Relaxed surfaces of LaLi2Cu9 (R-3m)

Miller indices refer to the conventional cell with roughly a = 5.0 Å, c = 23.6 Å. A slab's termination, or an adsorbate's site, needn't be the most stable one. Unless it was free, the lattice is the bulk crystal's, which may come from another functional.

A (02-21) slab with S added as an adsorbate (72 Cu, 8 La, 16 Li and 1 S atoms), relaxed in r2SCAN with the first 49 atoms held:
97
Lattice="10.0305 0 0 -2.5076 16.0487 0 0 0 24.2913" pbc="T T F"
Cu -0.004 11.871 6.961
Cu 0 15.926 7.005
Cu 5.015 15.921 7.002
Li 2.512 4.182 7.485
Li 7.519 4.189 7.489
La 7.553 7.914 7.548
Cu 0.002 5.817 7.59
Cu 5.019 5.837 7.582
La 2.478 7.903 7.552
Cu -1.226 13.818 7.573
Cu 1.225 13.816 7.572
Cu 3.815 13.814 7.608
Cu 6.215 13.816 7.609
Cu 1.292 1.821 7.949
Cu 3.726 1.82 7.947
Cu 6.308 1.819 7.946
Cu 8.734 1.821 7.949
Cu 5.016 9.914 7.938
Cu -0.001 9.806 7.954
Cu 2.508 15.809 7.962
Cu 7.522 15.812 7.96
Li 2.462 11.446 8.113
Li 7.567 11.451 8.118
Cu 0 3.696 8.771
Cu 5.015 3.702 8.756
Cu -0.003 7.692 9.111
Cu 5.02 7.738 9.076
Li 5.015 12.12 9.545
Cu 1.282 5.58 9.626
Cu 3.743 5.594 9.613
Cu 6.287 5.59 9.618
Cu 8.75 5.578 9.629
Li -0.001 12.105 9.553
Cu 2.517 13.666 9.638
Cu 7.515 13.667 9.64
La 5.014 15.639 9.758
La 0 15.672 9.76
Cu -0.009 1.584 10.017
Cu 5.023 1.588 10.015
Cu -1.267 9.643 10.019
Cu 1.266 9.642 10.016
Cu 3.737 9.672 9.967
Cu 6.294 9.675 9.969
Li 7.52 3.147 10.162
Li 2.513 3.156 10.158
Cu 2.519 7.552 10.402
Cu 7.511 7.55 10.398
Cu 2.498 11.546 10.893
Cu 7.533 11.547 10.898
Cu 2.53 15.546 11.421
Cu 7.499 15.546 11.41
Li 0.002 3.893 11.633
Li 5.017 3.91 11.627
Cu 7.516 5.417 11.775
Cu 2.52 5.466 11.776
Cu -1.27 13.455 11.767
Cu 1.27 13.451 11.764
Cu 3.732 13.407 11.868
Cu 6.297 13.408 11.868
La -0.003 7.404 12.032
La 5.022 7.459 12.039
Cu 1.228 1.472 12.159
Cu 3.787 1.478 12.154
Cu 6.241 1.473 12.194
Cu 8.806 1.468 12.199
Cu 2.517 9.424 12.153
Cu 7.52 9.427 12.155
Li 0.002 10.974 12.242
Li 5.012 11.034 12.314
Cu 5.009 15.412 12.566
Cu 0.005 15.401 12.659
Cu 2.509 3.356 13.019
Cu 7.527 3.306 13.093
Li 2.467 11.646 13.677
Li 7.562 11.649 13.682
Cu 1.217 5.225 13.848
Cu 3.804 5.226 13.849
Cu 6.232 5.218 13.848
Cu 8.813 5.217 13.85
Cu 2.506 7.278 13.841
Cu 7.527 7.276 13.848
Cu 0.001 13.263 13.809
Cu 5.016 13.404 13.935
Cu 2.513 1.232 14.19
Cu -1.227 9.279 14.221
Cu 1.224 9.277 14.216
Cu 3.816 9.264 14.186
Cu 6.22 9.268 14.193
Cu 7.52 1.143 14.261
Li 0.005 2.861 14.309
Li 5.009 2.853 14.305
La 2.433 15.169 14.334
La 7.597 15.183 14.322
Cu -0.007 7.168 14.789
Cu 5.02 7.164 14.796
Cu 0.001 11.222 14.847
S 5.016 15.249 15.517

A (02-21) slab with S added as an adsorbate (72 Cu, 8 La, 16 Li and 1 S atoms), relaxed in r2SCAN with the first 49 atoms held:
97
Lattice="10.0305 0 0 -2.5076 16.0487 0 0 0 24.2913" pbc="T T F"
Cu -0.004 11.871 6.961
Cu 0 15.926 7.005
Cu 5.015 15.921 7.002
Li 2.512 4.182 7.485
Li 7.519 4.189 7.489
La 7.553 7.914 7.548
Cu 0.002 5.817 7.59
Cu 5.019 5.837 7.582
La 2.478 7.903 7.552
Cu -1.226 13.818 7.573
Cu 1.225 13.816 7.572
Cu 3.815 13.814 7.608
Cu 6.215 13.816 7.609
Cu 1.292 1.821 7.949
Cu 3.726 1.82 7.947
Cu 6.308 1.819 7.946
Cu 8.734 1.821 7.949
Cu 5.016 9.914 7.938
Cu -0.001 9.806 7.954
Cu 2.508 15.809 7.962
Cu 7.522 15.812 7.96
Li 2.462 11.446 8.113
Li 7.567 11.451 8.118
Cu 0 3.696 8.771
Cu 5.015 3.702 8.756
Cu -0.003 7.692 9.111
Cu 5.02 7.738 9.076
Li 5.015 12.12 9.545
Cu 1.282 5.58 9.626
Cu 3.743 5.594 9.613
Cu 6.287 5.59 9.618
Cu 8.75 5.578 9.629
Li -0.001 12.105 9.553
Cu 2.517 13.666 9.638
Cu 7.515 13.667 9.64
La 5.014 15.639 9.758
La 0 15.672 9.76
Cu -0.009 1.584 10.017
Cu 5.023 1.588 10.015
Cu -1.267 9.643 10.019
Cu 1.266 9.642 10.016
Cu 3.737 9.672 9.967
Cu 6.294 9.675 9.969
Li 7.52 3.147 10.162
Li 2.513 3.156 10.158
Cu 2.519 7.552 10.402
Cu 7.511 7.55 10.398
Cu 2.498 11.546 10.893
Cu 7.533 11.547 10.898
Cu 2.498 15.558 11.38
Cu 7.531 15.556 11.378
Li -0.01 3.883 11.642
Li 5.029 3.887 11.63
Cu 2.514 5.469 11.775
Cu 7.517 5.461 11.775
Cu 1.278 13.447 11.792
Cu -1.28 13.45 11.796
Cu 3.741 13.451 11.781
Cu 6.286 13.453 11.783
La -0.001 7.418 12.038
La 5.016 7.434 12.019
Cu 6.257 1.438 12.175
Cu 8.783 1.431 12.173
Cu 1.226 1.479 12.166
Cu 3.789 1.485 12.165
Cu 2.508 9.412 12.153
Cu 7.524 9.412 12.154
Li 5.013 10.987 12.214
Li -0.001 11.007 12.272
Cu -0.002 15.407 12.667
Cu 5.01 15.326 12.786
Cu 7.531 3.341 13.023
Cu 2.5 3.362 13.024
Cu 3.803 5.223 13.841
Cu 6.234 5.217 13.84
Cu 8.804 5.245 13.845
Cu 1.219 5.251 13.842
Cu 2.547 7.307 13.831
Cu 7.482 7.308 13.84
Li 2.584 11.63 13.752
Li 7.445 11.635 13.754
Cu 5.013 13.146 13.831
Cu 0.002 13.295 13.842
Cu 2.511 1.242 14.198
Cu 7.52 1.22 14.217
Cu -1.217 9.276 14.22
Cu 1.215 9.273 14.22
La 2.454 15.208 14.238
La 7.569 15.221 14.233
Li -0.007 2.879 14.313
Li 5.019 2.862 14.312
Cu 3.77 9.314 14.273
Cu 6.26 9.32 14.272
Cu -0.006 7.172 14.799
Cu 5.02 7.169 14.765
Cu 0.002 11.228 14.827
S 5.012 11.164 14.775

A (10-14) slab (27 Cu, 3 La and 6 Li atoms), relaxed in r2SCAN:
36
Lattice="5.0153 0 0 0 9.8693 0 0 0 25.4857" pbc="T T F"
Li 0 6.731 7.947
Cu 0 1.261 8.043
Cu 0 3.73 8.137
Cu 1.255 9.159 8.837
Cu 3.76 9.159 8.837
La 2.508 2.215 9.019
Cu 2.508 7.19 9.294
Cu 1.252 5.165 9.736
Cu 3.763 5.165 9.736
Cu 0 0.597 10.449
Cu 0 3.1 10.447
Li 0 7.662 10.727
Li 2.508 9.206 11.322
Cu 2.508 3.857 11.474
Cu 2.508 6.379 11.584
Cu 1.274 1.829 12.177
Cu 3.741 1.829 12.177
La 0 4.772 12.743
Cu 0 9.707 12.743
Cu 1.274 7.715 13.309
Cu 3.741 7.715 13.309
Cu 2.508 3.165 13.901
Cu 2.508 5.687 14.012
Li 2.508 0.339 14.164
Li 0 1.883 14.758
Cu 0 6.444 15.038
Cu 0 8.948 15.037
Cu 1.252 4.38 15.75
Cu 3.763 4.38 15.75
Cu 2.508 2.355 16.191
La 2.508 7.33 16.467
Cu 1.255 0.385 16.649
Cu 3.76 0.385 16.649
Cu 0 5.814 17.349
Cu 0 8.283 17.442
Li 0 2.813 17.539

A (10-14) slab with H added as an adsorbate (54 Cu, 1 H, 6 La and 12 Li atoms), relaxed in r2SCAN with the first 38 atoms held:
73
Lattice="-10.0305 0 0 -5.0153 -9.8693 0 0 0 25.4857" pbc="T T F"
Li -10.031 -3.138 6.697
Li -5.015 -3.138 6.697
Cu -10.031 -8.608 6.793
Cu -5.015 -8.608 6.793
Cu -10.031 -6.139 6.887
Cu -5.015 -6.139 6.887
Cu -8.776 -0.71 7.587
Cu -6.27 -0.71 7.587
Cu -3.76 -0.71 7.587
Cu -1.255 -0.71 7.587
La -12.538 -7.655 7.769
La -7.523 -7.655 7.769
Cu -7.523 -2.68 8.044
Cu -2.508 -2.68 8.044
Cu -11.283 -4.705 8.486
Cu -8.778 -4.705 8.486
Cu -6.268 -4.705 8.486
Cu -3.763 -4.705 8.486
Cu -10.031 -9.273 9.199
Cu -5.015 -9.273 9.199
Cu -10.031 -6.769 9.197
Cu -5.015 -6.769 9.197
Li -10.031 -2.208 9.477
Li -5.015 -2.208 9.477
Li -7.523 -0.664 10.072
Li -2.508 -0.664 10.072
Cu -12.538 -6.012 10.224
Cu -7.523 -6.012 10.224
Cu -7.523 -3.49 10.334
Cu -2.508 -3.49 10.334
Cu -13.771 -8.04 10.927
Cu -11.305 -8.04 10.927
Cu -8.756 -8.04 10.927
Cu -6.29 -8.04 10.927
La -10.031 -5.097 11.493
La -5.015 -5.097 11.493
Cu -10.031 -0.163 11.493
Cu -5.015 -0.163 11.493
Cu -6.288 -2.154 12.054
Cu -3.741 -2.154 12.055
Cu -1.28 -2.15 12.057
Cu -8.75 -2.15 12.057
Cu -12.527 -6.701 12.652
Cu -7.536 -6.699 12.653
Cu -7.519 -4.182 12.753
Cu -2.51 -4.18 12.756
Li -12.537 -9.526 12.915
Li -7.524 -9.528 12.916
Li -10.031 -7.991 13.505
Li -5.015 -7.98 13.497
Cu -10.031 -3.42 13.778
Cu -5.015 -3.421 13.792
Cu -10.03 -0.947 13.803
Cu -5.015 -0.925 13.781
Cu -11.281 -5.482 14.508
Cu -8.779 -5.474 14.516
Cu -6.269 -5.484 14.501
Cu -3.762 -5.484 14.5
Cu -12.54 -7.509 14.935
Cu -7.526 -7.506 14.937
La -7.528 -2.536 15.195
La -2.499 -2.545 15.212
Cu -13.792 -9.475 15.393
Cu -11.289 -9.485 15.389
Cu -8.773 -9.485 15.388
Cu -6.271 -9.469 15.389
Cu -10.039 -4.089 16.103
Cu -5.016 -4.052 16.099
Cu -5.016 -1.589 16.174
Cu -10.038 -1.515 16.233
Li -10.031 -7.06 16.285
Li -5.015 -7.063 16.289
H -10.151 -2.842 17.182

A (10-14) slab with H added as an adsorbate (54 Cu, 1 H, 6 La and 12 Li atoms), relaxed in r2SCAN with the first 38 atoms held:
73
Lattice="-10.0305 0 0 -5.0153 -9.8693 0 0 0 25.4857" pbc="T T F"
Li -10.031 -3.138 6.697
Li -5.015 -3.138 6.697
Cu -10.031 -8.608 6.793
Cu -5.015 -8.608 6.793
Cu -10.031 -6.139 6.887
Cu -5.015 -6.139 6.887
Cu -8.776 -0.71 7.587
Cu -6.27 -0.71 7.587
Cu -3.76 -0.71 7.587
Cu -1.255 -0.71 7.587
La -12.538 -7.655 7.769
La -7.523 -7.655 7.769
Cu -7.523 -2.68 8.044
Cu -2.508 -2.68 8.044
Cu -11.283 -4.705 8.486
Cu -8.778 -4.705 8.486
Cu -6.268 -4.705 8.486
Cu -3.763 -4.705 8.486
Cu -10.031 -9.273 9.199
Cu -5.015 -9.273 9.199
Cu -10.031 -6.769 9.197
Cu -5.015 -6.769 9.197
Li -10.031 -2.208 9.477
Li -5.015 -2.208 9.477
Li -7.523 -0.664 10.072
Li -2.508 -0.664 10.072
Cu -12.538 -6.012 10.224
Cu -7.523 -6.012 10.224
Cu -7.523 -3.49 10.334
Cu -2.508 -3.49 10.334
Cu -13.771 -8.04 10.927
Cu -11.305 -8.04 10.927
Cu -8.756 -8.04 10.927
Cu -6.29 -8.04 10.927
La -10.031 -5.097 11.493
La -5.015 -5.097 11.493
Cu -10.031 -0.163 11.493
Cu -5.015 -0.163 11.493
Cu -8.754 -2.152 12.058
Cu -6.294 -2.152 12.061
Cu -3.739 -2.15 12.058
Cu -1.277 -2.155 12.057
Cu -12.539 -6.704 12.637
Cu -7.512 -6.709 12.653
Cu -7.528 -4.174 12.768
Cu -2.51 -4.186 12.755
Li -12.551 -9.53 12.947
Li -7.526 -9.521 12.9
Li -10.034 -7.986 13.511
Li -4.969 -8.019 13.555
Cu -10.023 -3.412 13.794
Cu -5.02 -3.422 13.783
Cu -10.025 -0.917 13.788
Cu -5.019 -0.92 13.787
Cu -11.29 -5.506 14.479
Cu -8.789 -5.492 14.488
Cu -6.267 -5.49 14.492
Cu -3.772 -5.489 14.489
Cu -12.572 -7.526 14.919
Cu -7.527 -7.504 14.942
La -2.512 -2.527 15.191
La -7.529 -2.542 15.271
Cu -11.254 -9.458 15.394
Cu -8.774 -9.471 15.391
Cu -6.286 -9.488 15.361
Cu -13.736 -9.526 15.533
Cu -10.069 -4.07 16.081
Cu -5.009 -4.055 16.095
Cu -9.986 -1.591 16.219
Cu -5.001 -1.578 16.19
Li -10.043 -7.06 16.288
Li -5.023 -7.067 16.282
H -8.572 -0.816 16.781

A (10-14) slab with H added as an adsorbate (54 Cu, 1 H, 6 La and 12 Li atoms), relaxed in r2SCAN with the first 38 atoms held:
73
Lattice="-10.0305 0 0 -5.0153 -9.8693 0 0 0 25.4857" pbc="T T F"
Li -10.031 -3.138 6.697
Li -5.015 -3.138 6.697
Cu -10.031 -8.608 6.793
Cu -5.015 -8.608 6.793
Cu -10.031 -6.139 6.887
Cu -5.015 -6.139 6.887
Cu -8.776 -0.71 7.587
Cu -6.27 -0.71 7.587
Cu -3.76 -0.71 7.587
Cu -1.255 -0.71 7.587
La -12.538 -7.655 7.769
La -7.523 -7.655 7.769
Cu -7.523 -2.68 8.044
Cu -2.508 -2.68 8.044
Cu -11.283 -4.705 8.486
Cu -8.778 -4.705 8.486
Cu -6.268 -4.705 8.486
Cu -3.763 -4.705 8.486
Cu -10.031 -9.273 9.199
Cu -5.015 -9.273 9.199
Cu -10.031 -6.769 9.197
Cu -5.015 -6.769 9.197
Li -10.031 -2.208 9.477
Li -5.015 -2.208 9.477
Li -7.523 -0.664 10.072
Li -2.508 -0.664 10.072
Cu -12.538 -6.012 10.224
Cu -7.523 -6.012 10.224
Cu -7.523 -3.49 10.334
Cu -2.508 -3.49 10.334
Cu -13.771 -8.04 10.927
Cu -11.305 -8.04 10.927
Cu -8.756 -8.04 10.927
Cu -6.29 -8.04 10.927
La -10.031 -5.097 11.493
La -5.015 -5.097 11.493
Cu -10.031 -0.163 11.493
Cu -5.015 -0.163 11.493
Cu -3.74 -2.157 12.052
Cu -1.275 -2.157 12.052
Cu -8.756 -2.145 12.074
Cu -6.29 -2.145 12.074
Cu -12.538 -6.709 12.648
Cu -7.523 -6.732 12.684
Cu -7.523 -4.186 12.747
Cu -2.508 -4.184 12.751
Li -12.538 -9.53 12.91
Li -7.523 -9.541 12.9
Li -10.027 -7.994 13.504
Li -5.019 -7.994 13.504
Cu -10.031 -3.425 13.784
Cu -5.015 -3.425 13.784
Cu -10.077 -0.911 13.793
Cu -4.969 -0.911 13.793
Cu -11.285 -5.494 14.492
Cu -8.786 -5.496 14.487
Cu -6.259 -5.496 14.487
Cu -3.76 -5.494 14.492
Cu -12.538 -7.518 14.937
Cu -7.523 -7.483 15.013
La -2.508 -2.579 15.222
La -7.523 -2.549 15.196
Cu -13.787 -9.49 15.385
Cu -11.289 -9.49 15.385
Cu -8.8 -9.474 15.453
Cu -6.246 -9.474 15.453
Cu -10.026 -4.068 16.092
Cu -5.019 -4.068 16.092
Cu -10.025 -1.604 16.178
Cu -5.021 -1.604 16.178
H -7.523 -8.665 16.264
Li -10.081 -7.046 16.291
Li -4.965 -7.046 16.291

A (10-14) slab with H added as an adsorbate (54 Cu, 1 H, 6 La and 12 Li atoms), relaxed in r2SCAN with the first 38 atoms held:
73
Lattice="-10.0305 0 0 -5.0153 -9.8693 0 0 0 25.4857" pbc="T T F"
Li -10.031 -3.138 6.697
Li -5.015 -3.138 6.697
Cu -10.031 -8.608 6.793
Cu -5.015 -8.608 6.793
Cu -10.031 -6.139 6.887
Cu -5.015 -6.139 6.887
Cu -8.776 -0.71 7.587
Cu -6.27 -0.71 7.587
Cu -3.76 -0.71 7.587
Cu -1.255 -0.71 7.587
La -12.538 -7.655 7.769
La -7.523 -7.655 7.769
Cu -7.523 -2.68 8.044
Cu -2.508 -2.68 8.044
Cu -11.283 -4.705 8.486
Cu -8.778 -4.705 8.486
Cu -6.268 -4.705 8.486
Cu -3.763 -4.705 8.486
Cu -10.031 -9.273 9.199
Cu -5.015 -9.273 9.199
Cu -10.031 -6.769 9.197
Cu -5.015 -6.769 9.197
Li -10.031 -2.208 9.477
Li -5.015 -2.208 9.477
Li -7.523 -0.664 10.072
Li -2.508 -0.664 10.072
Cu -12.538 -6.012 10.224
Cu -7.523 -6.012 10.224
Cu -7.523 -3.49 10.334
Cu -2.508 -3.49 10.334
Cu -13.771 -8.04 10.927
Cu -11.305 -8.04 10.927
Cu -8.756 -8.04 10.927
Cu -6.29 -8.04 10.927
La -10.031 -5.097 11.493
La -5.015 -5.097 11.493
Cu -10.031 -0.163 11.493
Cu -5.015 -0.163 11.493
Cu -8.761 -2.171 12.064
Cu -6.293 -2.152 12.06
Cu -3.738 -2.153 12.06
Cu -1.27 -2.171 12.064
Cu -12.556 -6.722 12.641
Cu -7.505 -6.722 12.64
Cu -7.505 -4.187 12.755
Cu -2.526 -4.187 12.754
Li -12.532 -9.543 12.924
Li -7.528 -9.543 12.923
Li -5.015 -8.002 13.509
Li -10.03 -7.984 13.556
Cu -5.015 -3.432 13.784
Cu -10.03 -0.904 13.762
Cu -5.015 -0.932 13.798
Cu -10.03 -3.391 13.882
Cu -11.275 -5.528 14.411
Cu -8.786 -5.529 14.409
Cu -6.258 -5.512 14.484
Cu -3.77 -5.512 14.485
Cu -12.543 -7.538 14.921
Cu -7.516 -7.539 14.919
La -7.506 -2.574 15.23
La -2.524 -2.572 15.227
Cu -13.787 -9.507 15.401
Cu -11.281 -9.491 15.417
Cu -8.779 -9.491 15.416
Cu -6.273 -9.507 15.401
Cu -10.026 -4.2 16.148
Cu -5.014 -4.081 16.095
Cu -10.03 -1.665 16.071
Cu -5.014 -1.6 16.205
Li -5.014 -7.098 16.29
Li -10.026 -6.827 16.479
H -10.01 -5.133 17.381

A (10-14) slab with S added as an adsorbate (54 Cu, 6 La, 12 Li and 1 S atoms), relaxed in r2SCAN with the first 38 atoms held:
73
Lattice="-10.0305 0 0 -5.0153 -9.8693 0 0 0 25.4857" pbc="T T F"
Li -10.031 -3.138 6.697
Li -5.015 -3.138 6.697
Cu -10.031 -8.608 6.793
Cu -5.015 -8.608 6.793
Cu -10.031 -6.139 6.887
Cu -5.015 -6.139 6.887
Cu -8.776 -0.71 7.587
Cu -6.27 -0.71 7.587
Cu -3.76 -0.71 7.587
Cu -1.255 -0.71 7.587
La -12.538 -7.655 7.769
La -7.523 -7.655 7.769
Cu -7.523 -2.68 8.044
Cu -2.508 -2.68 8.044
Cu -11.283 -4.705 8.486
Cu -8.778 -4.705 8.486
Cu -6.268 -4.705 8.486
Cu -3.763 -4.705 8.486
Cu -10.031 -9.273 9.199
Cu -5.015 -9.273 9.199
Cu -10.031 -6.769 9.197
Cu -5.015 -6.769 9.197
Li -10.031 -2.208 9.477
Li -5.015 -2.208 9.477
Li -7.523 -0.664 10.072
Li -2.508 -0.664 10.072
Cu -12.538 -6.012 10.224
Cu -7.523 -6.012 10.224
Cu -7.523 -3.49 10.334
Cu -2.508 -3.49 10.334
Cu -13.771 -8.04 10.927
Cu -11.305 -8.04 10.927
Cu -8.756 -8.04 10.927
Cu -6.29 -8.04 10.927
La -10.031 -5.097 11.493
La -5.015 -5.097 11.493
Cu -10.031 -0.163 11.493
Cu -5.015 -0.163 11.493
Cu -8.755 -2.162 12.08
Cu -6.284 -2.171 12.051
Cu -3.747 -2.172 12.051
Cu -1.276 -2.161 12.081
Cu -12.561 -6.717 12.623
Cu -7.5 -6.716 12.622
Cu -7.508 -4.145 12.81
Cu -2.521 -4.147 12.807
Li -12.514 -9.579 12.891
Li -7.55 -9.576 12.888
Li -5.017 -7.978 13.443
Li -10.031 -8.031 13.472
Cu -10.029 -3.464 13.809
Cu -10.03 -0.996 13.837
Cu -5.015 -0.95 13.75
Cu -5.016 -3.403 13.851
Cu -11.279 -5.558 14.394
Cu -8.782 -5.561 14.391
Cu -6.271 -5.514 14.488
Cu -3.759 -5.513 14.49
Cu -12.481 -7.522 14.908
Cu -7.577 -7.523 14.905
Cu -13.763 -9.409 15.267
Cu -6.3 -9.412 15.266
Cu -11.301 -9.564 15.353
Cu -8.76 -9.564 15.353
La -7.687 -2.679 15.512
La -2.345 -2.684 15.508
Cu -5.015 -1.694 16.047
Cu -10.028 -4.553 16.109
Cu -5.015 -4.141 16.103
Li -10.031 -7.263 16.227
Li -5.018 -7.129 16.265
Cu -10.03 -1.099 16.416
S -10.023 -2.938 17.549

A (10-14) slab with S added as an adsorbate (54 Cu, 6 La, 12 Li and 1 S atoms), relaxed in r2SCAN with the first 38 atoms held:
73
Lattice="-10.0305 0 0 -5.0153 -9.8693 0 0 0 25.4857" pbc="T T F"
Li -10.031 -3.138 6.697
Li -5.015 -3.138 6.697
Cu -10.031 -8.608 6.793
Cu -5.015 -8.608 6.793
Cu -10.031 -6.139 6.887
Cu -5.015 -6.139 6.887
Cu -8.776 -0.71 7.587
Cu -6.27 -0.71 7.587
Cu -3.76 -0.71 7.587
Cu -1.255 -0.71 7.587
La -12.538 -7.655 7.769
La -7.523 -7.655 7.769
Cu -7.523 -2.68 8.044
Cu -2.508 -2.68 8.044
Cu -11.283 -4.705 8.486
Cu -8.778 -4.705 8.486
Cu -6.268 -4.705 8.486
Cu -3.763 -4.705 8.486
Cu -10.031 -9.273 9.199
Cu -5.015 -9.273 9.199
Cu -10.031 -6.769 9.197
Cu -5.015 -6.769 9.197
Li -10.031 -2.208 9.477
Li -5.015 -2.208 9.477
Li -7.523 -0.664 10.072
Li -2.508 -0.664 10.072
Cu -12.538 -6.012 10.224
Cu -7.523 -6.012 10.224
Cu -7.523 -3.49 10.334
Cu -2.508 -3.49 10.334
Cu -13.771 -8.04 10.927
Cu -11.305 -8.04 10.927
Cu -8.756 -8.04 10.927
Cu -6.29 -8.04 10.927
La -10.031 -5.097 11.493
La -5.015 -5.097 11.493
Cu -10.031 -0.163 11.493
Cu -5.015 -0.163 11.493
Cu -8.754 -2.156 12.058
Cu -6.292 -2.156 12.058
Cu -3.747 -2.159 12.056
Cu -1.268 -2.159 12.056
Cu -12.538 -6.712 12.602
Cu -7.523 -6.711 12.669
Cu -2.508 -4.177 12.708
Cu -7.523 -4.174 12.78
Li -12.538 -9.55 12.928
Li -7.523 -9.506 12.932
Li -10.032 -7.968 13.539
Li -5.014 -7.968 13.539
Cu -9.999 -3.413 13.814
Cu -5.047 -3.413 13.814
Cu -10.028 -0.918 13.778
Cu -5.018 -0.918 13.778
Cu -11.268 -5.517 14.393
Cu -3.778 -5.517 14.393
Cu -8.792 -5.501 14.514
Cu -6.254 -5.501 14.514
Cu -12.538 -7.584 14.835
Cu -7.523 -7.503 14.986
La -2.508 -2.524 15.207
La -7.523 -2.68 15.322
Cu -13.783 -9.519 15.401
Cu -11.293 -9.519 15.401
Cu -8.796 -9.464 15.415
Cu -6.249 -9.464 15.415
Cu -10.209 -4.093 16.133
Cu -4.837 -4.093 16.133
Cu -10.022 -1.616 16.147
Cu -5.024 -1.616 16.147
Li -10.363 -6.969 16.389
Li -4.683 -6.969 16.389
S -12.538 -5.183 16.505

A (10-14) slab (54 Cu, 6 La and 12 Li atoms), relaxed in r2SCAN with the first 38 atoms held:
72
Lattice="-10.0305 0 0 -5.0153 -9.8693 0 0 0 25.4857" pbc="T T F"
Li -10.031 -3.138 6.697
Li -5.015 -3.138 6.697
Cu -10.031 -8.608 6.793
Cu -5.015 -8.608 6.793
Cu -10.031 -6.139 6.887
Cu -5.015 -6.139 6.887
Cu -8.776 -0.71 7.587
Cu -6.27 -0.71 7.587
Cu -3.76 -0.71 7.587
Cu -1.255 -0.71 7.587
La -12.538 -7.655 7.769
La -7.523 -7.655 7.769
Cu -7.523 -2.68 8.044
Cu -2.508 -2.68 8.044
Cu -11.283 -4.705 8.486
Cu -8.778 -4.705 8.486
Cu -6.268 -4.705 8.486
Cu -3.763 -4.705 8.486
Cu -10.031 -9.273 9.199
Cu -5.015 -9.273 9.199
Cu -10.031 -6.769 9.197
Cu -5.015 -6.769 9.197
Li -10.031 -2.208 9.477
Li -5.015 -2.208 9.477
Li -7.523 -0.664 10.072
Li -2.508 -0.664 10.072
Cu -12.538 -6.012 10.224
Cu -7.523 -6.012 10.224
Cu -7.523 -3.49 10.334
Cu -2.508 -3.49 10.334
Cu -13.771 -8.04 10.927
Cu -11.305 -8.04 10.927
Cu -8.756 -8.04 10.927
Cu -6.29 -8.04 10.927
La -10.031 -5.097 11.493
La -5.015 -5.097 11.493
Cu -10.031 -0.163 11.493
Cu -5.015 -0.163 11.493
Cu -8.755 -2.155 12.06
Cu -6.292 -2.154 12.058
Cu -3.739 -2.154 12.058
Cu -1.276 -2.155 12.06
Cu -12.538 -6.707 12.654
Cu -7.523 -6.707 12.654
Cu -7.523 -4.185 12.761
Cu -2.508 -4.185 12.761
Li -12.539 -9.527 12.915
Li -7.522 -9.527 12.915
Li -10.031 -7.992 13.506
Li -5.015 -7.99 13.508
Cu -10.031 -3.426 13.788
Cu -5.015 -3.427 13.784
Cu -10.031 -0.921 13.786
Cu -5.015 -0.924 13.785
Cu -11.279 -5.493 14.498
Cu -8.782 -5.493 14.498
Cu -6.264 -5.493 14.498
Cu -3.767 -5.493 14.498
Cu -12.538 -7.512 14.943
Cu -7.523 -7.512 14.943
La -7.522 -2.532 15.204
La -2.509 -2.532 15.204
Cu -13.791 -9.48 15.396
Cu -11.286 -9.481 15.393
Cu -8.775 -9.481 15.393
Cu -6.27 -9.48 15.396
Cu -10.031 -4.05 16.099
Cu -5.015 -4.05 16.095
Cu -10.031 -1.582 16.19
Cu -5.015 -1.578 16.194
Li -10.031 -7.07 16.291
Li -5.015 -7.071 16.294
